Relaxed structures from a DFT study of an N vacancy near the interface of Si3N4 on the polar faces of GaN

They can include metastable forms and reference structures, such as a clean host or a free molecule. Learned potentials proposed many of the starting structures, and made any amorphous part.

A periodic cell (Ga75H21N145Si50, charge -1), relaxed in r2SCAN:
291
Lattice="11.4786 0 0 -0.4415 11.4701 0 -0.2932 -0.2245 23.9293" pbc="T T T"
H 7.218 10.307 0.022
N 10.154 1.223 0.452
N 0.013 6.604 0.567
N 9.169 4.391 0.695
N 1.678 0.423 0.84
N 6.987 1.959 0.799
N 3.832 2.705 0.83
N 0.752 3.551 0.842
N 6.121 4.977 0.76
N 2.157 8.846 0.827
N 10.53 9.623 0.778
N 4.298 11.091 0.786
N 3.046 5.77 0.863
N 8.292 7.349 0.926
N 5.254 8.075 0.886
N 7.407 10.399 1.01
Ga 8.732 2.49 1.252
Ga 10.122 7.829 1.349
Ga 9.224 10.964 1.309
Ga 6.521 0.27 1.449
Ga 3.365 0.898 1.448
Ga 0.395 1.667 1.361
Ga 5.682 3.168 1.398
Ga 10.937 4.857 1.426
Ga 4.743 6.256 1.404
Ga 1.771 7.019 1.363
Ga 0.832 10.173 1.378
Ga 2.575 4.075 1.455
Ga 7.833 5.554 1.456
Ga 3.907 9.336 1.483
Ga 6.988 8.61 1.551
N 0.35 1.735 3.336
N 8.789 2.5 3.27
N 10.959 4.825 3.344
N 1.684 7.085 3.348
N 10.097 7.842 3.309
N 9.213 10.933 3.29
N 6.527 0.194 3.4
N 3.467 0.945 3.399
N 5.647 3.258 3.361
N 2.564 3.998 3.4
N 7.867 5.546 3.377
N 4.807 6.315 3.376
N 3.902 9.361 3.403
N 0.807 10.118 3.354
N 6.994 8.61 3.455
Ga 1.676 0.445 3.982
Ga 10.084 1.232 3.988
Ga 7.005 1.995 3.956
Ga 3.895 2.732 4.022
Ga 0.798 3.504 3.994
Ga 9.201 4.264 3.981
Ga 6.093 5.027 4.014
Ga 3.017 5.803 3.975
Ga -0.06 6.598 4.013
Ga 8.342 7.332 4.012
Ga 5.221 8.081 4.05
Ga 2.115 8.858 4.015
Ga 10.523 9.643 3.97
Ga 7.45 10.424 4.001
Ga 4.337 11.155 4.049
N 10.088 1.223 5.949
N 7.002 1.989 5.925
N 0.806 3.511 5.946
N 9.208 4.276 5.929
N 3.017 5.805 5.939
N 8.336 7.345 5.95
N 10.523 9.647 5.926
N 1.683 0.456 5.951
N 3.898 2.744 5.97
N 6.109 5.034 5.953
N -0.072 6.583 5.957
N 5.222 8.096 5.982
N 2.125 8.875 5.961
N 7.45 10.414 5.95
N 4.339 11.16 5.99
Ga 6.557 0.209 6.594
Ga 3.442 0.966 6.615
Ga 0.377 1.732 6.617
Ga 8.759 2.493 6.58
Ga 5.668 3.246 6.589
Ga 2.573 4.025 6.596
Ga 10.975 4.788 6.585
Ga 7.877 5.555 6.562
Ga 4.779 6.301 6.594
Ga 1.708 7.086 6.589
Ga 10.095 7.879 6.596
Ga 6.999 8.626 6.572
Ga 3.89 9.372 6.606
Ga 0.803 10.15 6.613
Ga 9.212 10.911 6.606
N 8.759 2.503 8.527
N 5.665 3.245 8.536
N 2.576 4.024 8.55
N 10.99 4.792 8.531
N 7.874 5.572 8.496
N 4.786 6.294 8.535
N 1.714 7.091 8.528
N 10.101 7.91 8.541
N 6.995 8.632 8.511
N 3.89 9.361 8.54
N 6.55 0.199 8.55
N 3.444 0.971 8.564
N 0.39 1.734 8.582
N 0.811 10.15 8.576
N 9.214 10.913 8.562
Ga 9.202 4.308 9.122
Ga -0.063 6.605 9.127
Ga 8.328 7.361 9.127
Ga 5.234 8.087 9.137
Ga 10.089 1.233 9.185
Ga 6.994 1.986 9.181
Ga 3.896 2.754 9.214
Ga 0.833 3.52 9.239
Ga 6.123 5.026 9.161
Ga 3.015 5.805 9.197
Ga 2.131 8.866 9.215
Ga 7.444 10.399 9.189
Ga 4.319 11.147 9.168
Ga 1.704 0.443 9.273
Ga 10.544 9.682 9.285
N 9.197 4.353 11.04
N -0.077 6.641 11.038
N 8.336 7.385 11.039
N 10.074 1.254 11.116
N 7.001 1.976 11.141
N 6.134 5.001 11.108
N 3.01 5.812 11.136
N 5.249 8.057 11.063
N 4.286 11.106 11.095
N 1.712 0.428 11.237
N 3.898 2.763 11.16
N 0.832 3.538 11.233
N 2.143 8.844 11.162
N 7.438 10.397 11.15
N 10.554 9.744 11.308
Ga 10.959 4.876 11.65
Ga 6.486 0.166 11.7
Ga 8.785 2.573 11.684
Ga 7.867 5.629 11.72
Ga 4.798 6.275 11.727
Ga 10.082 7.904 11.742
Ga 6.99 8.593 11.726
Ga 3.935 9.297 11.734
Ga 0.361 1.716 11.843
Ga 5.669 3.227 11.77
Ga 1.661 7.056 11.783
Ga 3.482 0.965 11.858
Ga 2.613 4.062 11.925
Ga 9.139 11.014 11.865
Ga 0.926 10.111 12.016
H 3.679 1.084 13.418
H 0.249 1.514 13.381
N 6.169 0.025 13.531
N 9.01 2.959 13.524
N 10.798 5.209 13.58
N 8.078 5.761 13.634
N 5.005 6.142 13.623
N 9.972 7.818 13.638
N 6.965 8.272 13.612
N 1.37 7.121 13.681
N 4.051 8.723 13.687
N 5.611 3.166 13.836
N 2.973 4.283 13.792
N 9.106 0.024 13.878
N 1.533 9.799 13.942
H -0.005 4.547 13.996
H 6.58 3.432 14.05
Si 9.169 4.575 14.076
H 4.215 9.653 14.103
Si 8.376 7.409 14.168
Si 5.451 7.66 14.249
Si -0.226 6.845 14.261
H 0.477 2.654 14.446
Si 4.577 4.666 14.353
Si 2.38 8.316 14.411
H 9.382 10.983 14.443
Si 5.685 1.354 14.574
Si 7.046 11.202 14.585
Si 8.907 1.729 14.689
N 0.576 3.403 15.136
N 7.333 1.406 15.249
Si 2.196 3.914 15.263
Si 0.912 10.525 15.298
N 1.563 0.735 15.543
N 9.231 4.309 15.739
N 10.679 10.619 15.704
N 4.72 0.497 15.839
N 3.361 2.741 15.847
N 10.153 1.823 15.901
N 8.439 7.812 15.879
N 6.788 10.233 15.911
N -0.383 6.79 16.021
N 5.597 7.787 15.963
N 2.803 8.022 16.03
N 4.744 4.817 16.08
Si 10.648 3.45 16.167
Si -0.064 0.776 16.299
Si 3.077 1.161 16.26
H 9.05 5.086 16.362
N 1.977 5.261 16.392
Si 7.023 8.618 16.447
Si 9.792 7.572 16.909
Si 5.35 10.823 16.869
Si 4.544 3.329 16.976
Si 4.246 8.158 17.014
N 1.263 9.915 16.952
H 6.44 2.064 17.063
Si 3.493 5.414 17.181
Si 0.523 5.745 17.155
Si -0.383 10.171 17.33
N 11.091 4.198 17.612
N 5.709 2.354 17.718
Si 2.355 8.912 17.732
H 6.805 6.044 17.838
N 2.653 1.327 17.921
N -0.137 0.297 18.026
N 10.276 8.898 17.985
N 9.396 6.409 18.092
N 4.094 6.679 18.105
N 7.008 0.194 18.203
N 3.501 3.999 18.188
N 7.091 8.791 18.164
H 2.187 0.546 18.358
H 8.757 2.102 18.633
N 0.625 6.733 18.602
Si 7.919 5.979 18.797
Si 2.679 2.72 18.918
Si 7.411 10.375 18.906
Si 10.062 3.872 19.047
Si 5.977 1.251 19.131
N 9.646 2.193 19.121
N 8.35 4.414 19.343
Si 10.369 0.675 19.431
Si 10.568 6.495 19.362
N 1.953 8.802 19.506
N 9.008 10.655 19.562
Si 6.5 8.133 19.709
Si 10.123 9.283 19.71
Si 4.259 6.27 19.802
N 4.98 -0.091 19.922
N 1.285 3.003 19.948
N 10.928 4.963 20.076
Si 1.566 7.223 20.059
N 3.773 2.3 20.151
N 5.423 4.894 20.18
N 7.493 6.862 20.246
N 2.553 5.826 20.323
N 9.915 7.735 20.338
N 4.884 7.94 20.261
N 6.65 9.752 20.33
N 6.382 2.461 20.372
Si 7.101 4.023 20.434
N 2.136 0.291 20.519
Si 1.119 4.619 20.619
Si 1.666 10.044 20.695
Si 3.778 0.722 20.775
Si 4.881 3.356 20.752
Si 4.784 9.731 20.812
N -0.081 9.877 20.768
Si 1.135 1.587 21.048
N 10.988 0.949 21.146
H -0.452 10.717 21.224
Si 8.69 7.351 21.474
H 0.158 8.211 21.61
N 0.682 7.333 21.656
N 3.139 9.87 21.724
Si 7.267 10.078 21.923
N 8.366 0.271 22.162
N 7.351 4.284 22.179
N 0.75 4.799 22.332
N 8.208 8.726 22.333
N 4.509 3.632 22.417
N 9.525 6 22.382
N 5.538 10.142 22.418
H 7.565 0.805 22.521
N 4.088 0.932 22.46
Si 9.8 1.25 22.499
N 1.671 2.286 22.539
N 10.102 3.019 22.536
H 5.492 6.12 22.568
Si -0.192 6.199 22.68
Si 8.95 4.376 22.844
Si 5.776 4.717 22.934
Si 3.426 2.394 23.032
Si 0.368 3.325 23.048
Si 4.056 10.826 22.964
H 1.922 8.616 23.734
H 10.164 9.379 23.686
H 7.95 7.282 23.844
H 5 7.908 23.796

A periodic cell (Ga75H21N145Si50, charge +2, net moment 1 μB), relaxed in r2SCAN:
291
Lattice="11.4786 0 0 -0.4415 11.4701 0 -0.2932 -0.2245 23.9293" pbc="T T T"
H 7.225 10.296 0.028
N 10.175 1.221 0.454
N 0.037 6.598 0.562
N 9.192 4.391 0.689
N 1.697 0.422 0.827
N 7.003 1.953 0.787
N 3.858 2.702 0.831
N 0.776 3.549 0.833
N 6.137 4.971 0.768
N 3.062 5.767 0.847
N 2.172 8.844 0.837
N 10.548 9.621 0.786
N 4.312 11.08 0.786
N 8.312 7.345 0.921
N 5.271 8.069 0.896
N 7.425 10.393 1.012
Ga 8.743 2.487 1.264
Ga 9.242 10.958 1.324
Ga 0.418 1.664 1.37
Ga 5.705 3.159 1.416
Ga 10.959 4.848 1.435
Ga 4.752 6.254 1.419
Ga 1.794 7.017 1.379
Ga 10.139 7.831 1.36
Ga 0.849 10.175 1.389
Ga 6.54 0.266 1.461
Ga 3.378 0.893 1.458
Ga 2.598 4.077 1.463
Ga 7.853 5.552 1.465
Ga 3.921 9.326 1.499
Ga 7.004 8.602 1.563
N 0.362 1.738 3.338
N 8.799 2.502 3.272
N 10.971 4.824 3.347
N 10.109 7.841 3.315
N 9.224 10.934 3.298
N 6.536 0.195 3.406
N 3.476 0.946 3.404
N 5.659 3.258 3.369
N 2.574 4 3.404
N 7.878 5.547 3.381
N 4.814 6.314 3.384
N 1.695 7.084 3.355
N 3.911 9.361 3.414
N 0.818 10.121 3.361
N 7.005 8.607 3.464
Ga 1.684 0.447 3.99
Ga 10.096 1.235 3.989
Ga 7.016 1.996 3.962
Ga 3.903 2.733 4.026
Ga 0.808 3.505 4.002
Ga 9.212 4.266 3.986
Ga 6.104 5.03 4.019
Ga 3.026 5.803 3.989
Ga -0.05 6.597 4.021
Ga 8.354 7.332 4.02
Ga 2.122 8.859 4.022
Ga 10.535 9.643 3.975
Ga 7.46 10.423 4.005
Ga 5.23 8.08 4.056
Ga 4.344 11.154 4.054
N 7.006 1.996 5.93
N 9.212 4.282 5.937
N 10.53 9.649 5.936
N 1.684 0.461 5.961
N 10.094 1.232 5.952
N 3.898 2.75 5.977
N 0.806 3.516 5.958
N 6.113 5.042 5.962
N 3.018 5.811 5.953
N -0.07 6.585 5.969
N 8.342 7.348 5.961
N 5.223 8.1 5.991
N 2.126 8.877 5.972
N 7.455 10.417 5.958
N 4.337 11.162 5.998
Ga 6.556 0.215 6.579
Ga 3.441 0.972 6.61
Ga 0.379 1.737 6.62
Ga 8.764 2.5 6.577
Ga 5.67 3.254 6.581
Ga 2.572 4.031 6.597
Ga 10.975 4.793 6.594
Ga 7.881 5.559 6.564
Ga 4.78 6.307 6.596
Ga 1.707 7.09 6.596
Ga 10.1 7.882 6.6
Ga 7 8.626 6.567
Ga 3.889 9.373 6.604
Ga 0.808 10.156 6.616
Ga 9.22 10.919 6.594
N 6.541 0.208 8.542
N 8.756 2.513 8.53
N 5.658 3.259 8.535
N 7.872 5.58 8.509
N 4.778 6.309 8.55
N 1.704 7.1 8.545
N 6.986 8.634 8.52
N 3.437 0.98 8.571
N 0.389 1.74 8.601
N 2.567 4.037 8.56
N 10.98 4.801 8.555
N 10.099 7.915 8.558
N 3.88 9.363 8.552
N 0.814 10.162 8.595
N 9.221 10.928 8.556
Ga 9.191 4.31 9.13
Ga 6.116 5.039 9.147
Ga -0.066 6.611 9.141
Ga 8.325 7.367 9.114
Ga 5.221 8.098 9.133
Ga 7.449 10.414 9.133
Ga 4.312 11.152 9.136
Ga 10.082 1.249 9.182
Ga 6.987 1.998 9.153
Ga 3.889 2.768 9.19
Ga 0.825 3.528 9.239
Ga 3.006 5.816 9.195
Ga 2.121 8.87 9.221
Ga 1.702 0.455 9.276
Ga 10.542 9.693 9.267
N 10.059 1.279 11.127
N 6.977 1.983 11.116
N 9.166 4.357 11.067
N 6.119 5.024 11.105
N 3.001 5.827 11.15
N -0.083 6.649 11.073
N 8.322 7.405 11.055
N 5.231 8.081 11.101
N 7.448 10.416 11.096
N 4.274 11.106 11.082
N 3.885 2.778 11.152
N 0.815 3.548 11.249
N 2.126 8.845 11.194
N 1.724 0.443 11.292
N 10.551 9.76 11.307
Ga 6.49 0.176 11.615
Ga 10.932 4.876 11.648
Ga 6.985 8.636 11.623
Ga 8.744 2.574 11.7
Ga 5.662 3.247 11.741
Ga 7.845 5.648 11.704
Ga 4.784 6.284 11.716
Ga 10.078 7.926 11.725
Ga 3.902 9.315 11.737
Ga 3.512 0.988 11.787
Ga 1.659 7.055 11.813
Ga 9.141 11.03 11.828
Ga 0.344 1.732 11.85
Ga 2.597 4.071 11.903
Ga 0.905 10.115 12.016
H 4.037 1.135 13.405
H 0.186 1.504 13.388
N 6.226 -0.1 13.459
N 8.777 2.929 13.577
N 10.692 5.194 13.582
N 8.005 5.869 13.647
N 5.023 6.182 13.636
N 9.969 7.863 13.639
N 6.965 8.604 13.668
N 8.969 -0.105 13.842
N 5.589 3.158 13.771
N 2.972 4.29 13.775
N 1.366 7.075 13.751
N 3.971 8.722 13.79
H 6.561 3.36 14.029
H -0.117 4.525 13.992
N 1.477 9.754 13.997
Si 9.023 4.58 14.084
Si -0.271 6.824 14.238
Si 8.389 7.486 14.183
H 4.113 9.662 14.192
Si 7 10.458 14.222
Si 4.588 4.649 14.322
Si 5.385 7.703 14.265
Si 5.559 1.228 14.394
H 0.396 2.641 14.372
H 9.303 10.958 14.42
Si 2.307 8.306 14.498
Si 8.687 1.602 14.694
N 0.519 3.348 15.108
Si 2.158 3.856 15.207
Si 0.795 10.463 15.325
N 7.11 1.482 15.38
N 1.54 0.652 15.567
N 9.146 4.335 15.749
N 10.559 10.658 15.666
N 4.739 0.461 15.797
N 10.033 1.793 15.83
N 3.308 2.67 15.792
N 8.383 7.881 15.883
N 6.796 10.335 15.914
N -0.425 6.79 15.992
N 5.579 7.837 15.961
Si 10.542 3.412 16.103
N 4.735 4.76 16.065
Si -0.123 0.808 16.24
Si 3.085 1.078 16.226
N 1.96 5.204 16.347
N 2.719 8.008 16.258
H 9.056 5.133 16.363
Si 6.975 8.721 16.498
Si 6.467 0.394 16.584
Si 4.503 3.24 16.891
Si 9.743 7.593 16.884
Si 0.477 5.665 17.044
N 1.032 9.748 16.952
Si 4.265 7.983 17.064
Si 3.461 5.315 17.173
Si -0.571 10.224 17.301
N 11.065 4.169 17.539
N 5.701 2.203 17.622
H 6.587 2.716 17.578
Si 1.667 8.397 17.697
H 6.876 6.054 17.839
N 2.738 1.244 17.904
N -0.191 0.352 17.983
N 10.144 8.925 17.977
N 3.507 3.914 18.147
N 9.451 6.421 18.077
N 4.023 6.606 18.113
N 7.1 0.28 18.236
N 7.073 8.834 18.183
H 2.364 0.429 18.368
N 0.743 6.9 18.389
Si 7.982 6.002 18.812
Si 2.714 2.637 18.909
Si 7.434 10.39 18.926
Si 10.116 3.914 19.019
Si 5.95 1.235 19.191
N 9.698 2.25 19.167
H 8.701 2.222 19.348
Si 10.666 6.595 19.292
Si 10.395 0.71 19.443
N 8.416 4.45 19.379
N 2.061 8.739 19.422
N 9.023 10.69 19.577
Si 6.535 8.145 19.724
Si 10.119 9.31 19.713
Si 4.318 6.245 19.816
N 5.026 -0.116 19.92
N 1.342 2.978 19.943
N -0.376 5.069 19.923
N 3.876 2.251 20.097
N 5.46 4.89 20.143
N 7.551 6.889 20.238
Si 1.695 7.237 20.214
N 4.918 7.911 20.242
N 6.45 2.494 20.319
N 2.602 5.802 20.331
N 9.991 7.75 20.331
N 6.676 9.767 20.342
N 2.183 0.297 20.488
Si 7.146 4.066 20.457
Si 1.184 4.599 20.611
Si 1.733 10.051 20.597
Si 4.925 3.351 20.741
N -0.004 9.881 20.652
Si 3.822 0.695 20.79
Si 4.819 9.718 20.822
Si 1.167 1.569 21.061
H -0.352 10.727 21.133
N 11.032 0.91 21.164
Si 8.756 7.352 21.474
H 0.232 8.24 21.634
N 0.75 7.359 21.695
N 3.17 9.86 21.661
Si 7.303 10.085 21.943
N 8.384 0.278 22.166
N 7.374 4.302 22.183
N 0.769 4.789 22.297
N 9.58 5.984 22.34
N 8.274 8.74 22.301
N 4.543 3.615 22.392
N 5.556 10.114 22.419
N 4.12 0.915 22.459
Si 9.831 1.236 22.533
N 1.712 2.285 22.53
N 10.134 3.012 22.513
H 7.603 0.795 22.593
H 5.493 6.099 22.553
Si -0.156 6.186 22.703
Si 8.983 4.367 22.851
Si 3.46 2.383 23.044
Si 0.399 3.318 23.046
Si 5.793 4.71 22.958
Si 4.08 10.809 22.978
H 1.936 8.613 23.746
H 10.179 9.382 23.694
H 7.964 7.27 23.84
H 5.014 7.898 23.806

A periodic cell (Ga75H21N145Si50, net moment 1 μB), relaxed in r2SCAN:
291
Lattice="11.4786 0 0 -0.4415 11.4701 0 -0.2932 -0.2245 23.9293" pbc="T T T"
H 7.227 10.303 0.025
N 10.159 1.224 0.449
N 0.024 6.612 0.556
N 9.177 4.395 0.692
N 1.683 0.425 0.837
N 6.99 1.96 0.795
N 3.837 2.705 0.836
N 0.758 3.554 0.841
N 6.125 4.977 0.765
N 2.162 8.849 0.829
N 10.535 9.626 0.781
N 4.3 11.089 0.784
N 3.052 5.77 0.86
N 8.298 7.349 0.926
N 5.259 8.075 0.891
N 7.412 10.4 1.012
Ga 8.734 2.492 1.255
Ga 10.129 7.832 1.35
Ga 9.229 10.965 1.315
Ga 0.4 1.669 1.363
Ga 5.689 3.166 1.407
Ga 10.945 4.862 1.425
Ga 4.746 6.258 1.413
Ga 1.779 7.021 1.366
Ga 0.837 10.175 1.383
Ga 6.526 0.271 1.452
Ga 3.368 0.896 1.456
Ga 2.581 4.079 1.461
Ga 7.84 5.556 1.46
Ga 3.912 9.334 1.49
Ga 6.994 8.61 1.557
N 0.353 1.737 3.337
N 8.793 2.502 3.27
N 10.964 4.828 3.342
N 1.689 7.087 3.349
N 10.102 7.844 3.31
N 9.217 10.935 3.294
N 6.53 0.196 3.402
N 3.47 0.946 3.404
N 5.651 3.259 3.366
N 2.567 4 3.403
N 7.871 5.547 3.379
N 4.81 6.315 3.381
N 3.905 9.362 3.408
N 0.811 10.12 3.357
N 6.998 8.611 3.46
Ga 1.678 0.447 3.986
Ga 10.088 1.234 3.99
Ga 7.009 1.996 3.96
Ga 3.898 2.733 4.026
Ga 0.801 3.506 3.996
Ga 9.206 4.266 3.982
Ga 6.098 5.029 4.018
Ga 3.02 5.804 3.981
Ga -0.056 6.6 4.015
Ga 8.347 7.333 4.015
Ga 2.118 8.859 4.018
Ga 10.527 9.644 3.973
Ga 7.453 10.425 4.004
Ga 5.225 8.082 4.054
Ga 4.34 11.155 4.053
N 7.004 1.99 5.929
N 0.807 3.512 5.95
N 9.211 4.278 5.932
N 3.019 5.807 5.944
N 10.525 9.648 5.931
N 1.685 0.458 5.956
N 10.091 1.225 5.952
N 3.899 2.745 5.974
N 6.111 5.035 5.958
N -0.07 6.585 5.96
N 8.339 7.346 5.954
N 5.224 8.097 5.987
N 2.127 8.876 5.966
N 7.452 10.415 5.954
N 4.34 11.161 5.995
Ga 6.558 0.21 6.594
Ga 3.443 0.968 6.616
Ga 0.379 1.734 6.619
Ga 8.761 2.495 6.581
Ga 5.67 3.248 6.59
Ga 2.574 4.026 6.597
Ga 10.977 4.79 6.587
Ga 7.88 5.556 6.563
Ga 4.781 6.302 6.597
Ga 1.709 7.087 6.591
Ga 10.098 7.88 6.598
Ga 7.001 8.626 6.573
Ga 3.892 9.372 6.608
Ga 0.805 10.152 6.616
Ga 9.214 10.913 6.606
N 8.759 2.504 8.531
N 5.666 3.246 8.54
N 10.99 4.795 8.537
N 7.876 5.573 8.499
N 4.786 6.296 8.542
N 1.713 7.093 8.533
N 10.102 7.91 8.546
N 6.994 8.632 8.515
N 3.89 9.361 8.545
N 6.549 0.2 8.555
N 3.444 0.973 8.569
N 0.391 1.735 8.589
N 2.576 4.026 8.554
N 0.814 10.154 8.584
N 9.215 10.915 8.564
Ga 9.202 4.309 9.122
Ga -0.061 6.606 9.131
Ga 8.33 7.362 9.125
Ga 5.233 8.089 9.139
Ga 10.089 1.235 9.184
Ga 6.994 1.987 9.178
Ga 3.896 2.757 9.21
Ga 0.832 3.521 9.238
Ga 6.124 5.028 9.158
Ga 3.014 5.807 9.197
Ga 2.131 8.866 9.215
Ga 7.445 10.4 9.182
Ga 4.317 11.147 9.164
Ga 1.706 0.448 9.276
Ga 10.545 9.683 9.28
N 9.194 4.353 11.045
N -0.074 6.643 11.048
N 8.336 7.387 11.042
N 10.072 1.256 11.12
N 6.998 1.974 11.143
N 6.135 5.002 11.11
N 3.008 5.813 11.142
N 5.246 8.058 11.074
N 7.438 10.397 11.148
N 4.28 11.104 11.097
N 3.896 2.766 11.162
N 0.829 3.539 11.236
N 2.141 8.842 11.17
N 1.719 0.435 11.256
N 10.555 9.746 11.311
Ga 10.957 4.876 11.648
Ga 6.484 0.163 11.684
Ga 8.78 2.573 11.684
Ga 7.867 5.631 11.717
Ga 4.796 6.271 11.72
Ga 10.083 7.906 11.738
Ga 6.992 8.597 11.717
Ga 3.929 9.295 11.734
Ga 0.356 1.72 11.846
Ga 5.669 3.23 11.76
Ga 1.663 7.055 11.791
Ga 3.492 0.972 11.853
Ga 2.608 4.062 11.919
Ga 9.138 11.013 11.852
Ga 0.924 10.113 12.005
H 3.773 1.118 13.427
H 0.226 1.519 13.384
N 6.147 0.004 13.518
N 8.979 2.959 13.533
N 10.789 5.208 13.582
N 8.071 5.772 13.637
N 5.004 6.136 13.625
N 9.974 7.824 13.639
N 6.964 8.29 13.616
N 1.376 7.12 13.703
N 4.038 8.708 13.716
N 5.601 3.159 13.841
N 2.965 4.279 13.792
N 9.084 0.017 13.886
N 1.543 9.806 13.95
H -0.015 4.544 13.996
H 6.572 3.419 14.057
Si 9.154 4.577 14.077
H 4.214 9.644 14.113
Si 8.378 7.416 14.163
Si 5.456 7.655 14.227
Si -0.232 6.841 14.261
H 0.456 2.654 14.439
Si 4.567 4.662 14.353
Si 2.365 8.323 14.43
H 9.364 10.978 14.446
Si 5.646 1.349 14.533
Si 7.022 11.191 14.562
Si 8.88 1.725 14.691
N 0.562 3.395 15.138
N 7.296 1.387 15.243
Si 2.183 3.904 15.255
Si 0.903 10.556 15.278
N 1.549 0.761 15.525
N 9.214 4.314 15.742
N 10.679 10.626 15.7
N 3.365 2.733 15.841
N 4.716 0.492 15.856
N 10.126 1.824 15.904
N 8.438 7.83 15.878
N 6.747 10.239 15.918
N -0.389 6.788 16.019
N 5.607 7.782 15.95
N 4.728 4.82 16.085
N 2.784 8.033 16.094
Si 10.629 3.45 16.166
Si -0.079 0.787 16.294
Si 3.057 1.162 16.265
H 9.044 5.094 16.363
N 1.96 5.253 16.387
Si 7.025 8.622 16.448
Si 9.794 7.575 16.905
N 1.287 9.966 16.933
Si 5.445 10.999 16.874
Si 4.541 3.326 16.972
Si 4.281 8.018 17.002
H 6.472 2.12 17.091
Si 3.46 5.376 17.191
Si 0.506 5.739 17.152
Si -0.369 10.184 17.324
N 11.08 4.195 17.61
N 5.707 2.361 17.724
Si 2.396 8.958 17.656
H 6.809 6.047 17.835
N 2.642 1.319 17.92
N -0.135 0.306 18.02
N 10.293 8.902 17.966
N 9.397 6.417 18.091
N 4.06 6.654 18.111
N 6.981 0.203 18.206
N 3.492 3.98 18.188
N 7.065 8.803 18.159
H 2.16 0.543 18.349
N 0.619 6.729 18.595
H 8.749 2.108 18.657
Si 7.923 5.98 18.795
Si 2.682 2.703 18.926
Si 7.406 10.373 18.911
Si 10.061 3.871 19.049
N 9.648 2.192 19.127
Si 5.939 1.279 19.161
N 8.351 4.415 19.34
Si 10.375 0.676 19.434
Si 10.57 6.492 19.369
N 2.029 8.803 19.422
N 9.005 10.657 19.541
Si 6.502 8.13 19.715
Si 10.123 9.279 19.682
Si 4.265 6.257 19.824
N 4.985 -0.096 19.922
N 1.307 2.999 19.961
Si 1.584 7.225 20.013
N 3.824 2.277 20.115
N 10.934 4.958 20.074
N 5.425 4.891 20.173
N 7.497 6.862 20.242
N 2.561 5.827 20.306
N 9.912 7.742 20.33
N 4.887 7.929 20.253
N 6.651 9.752 20.33
N 6.401 2.466 20.387
Si 7.113 4.031 20.445
N 2.145 0.296 20.509
Si 1.126 4.619 20.621
Si 1.697 10.044 20.636
N -0.047 9.873 20.683
Si 3.785 0.713 20.783
Si 4.892 3.355 20.76
Si 4.786 9.725 20.815
N 10.994 0.932 21.147
Si 1.138 1.58 21.057
H -0.412 10.702 21.169
Si 8.696 7.354 21.475
N 0.696 7.339 21.613
H 0.167 8.212 21.57
N 3.144 9.869 21.695
Si 7.269 10.081 21.93
N 8.367 0.272 22.158
N 7.356 4.297 22.182
N 0.763 4.803 22.328
N 8.211 8.729 22.327
N 4.509 3.629 22.415
N 9.539 6.005 22.371
N 5.535 10.136 22.414
H 7.568 0.808 22.52
N 4.09 0.929 22.461
Si 9.803 1.248 22.509
N 1.677 2.284 22.541
N 10.112 3.019 22.529
H 5.485 6.115 22.566
Si -0.175 6.208 22.67
Si 8.96 4.38 22.846
Si 5.778 4.717 22.945
Si 3.429 2.391 23.044
Si 0.376 3.329 23.05
Si 4.056 10.822 22.967
H 1.927 8.619 23.737
H 10.17 9.385 23.689
H 7.953 7.28 23.845
H 5.005 7.904 23.801
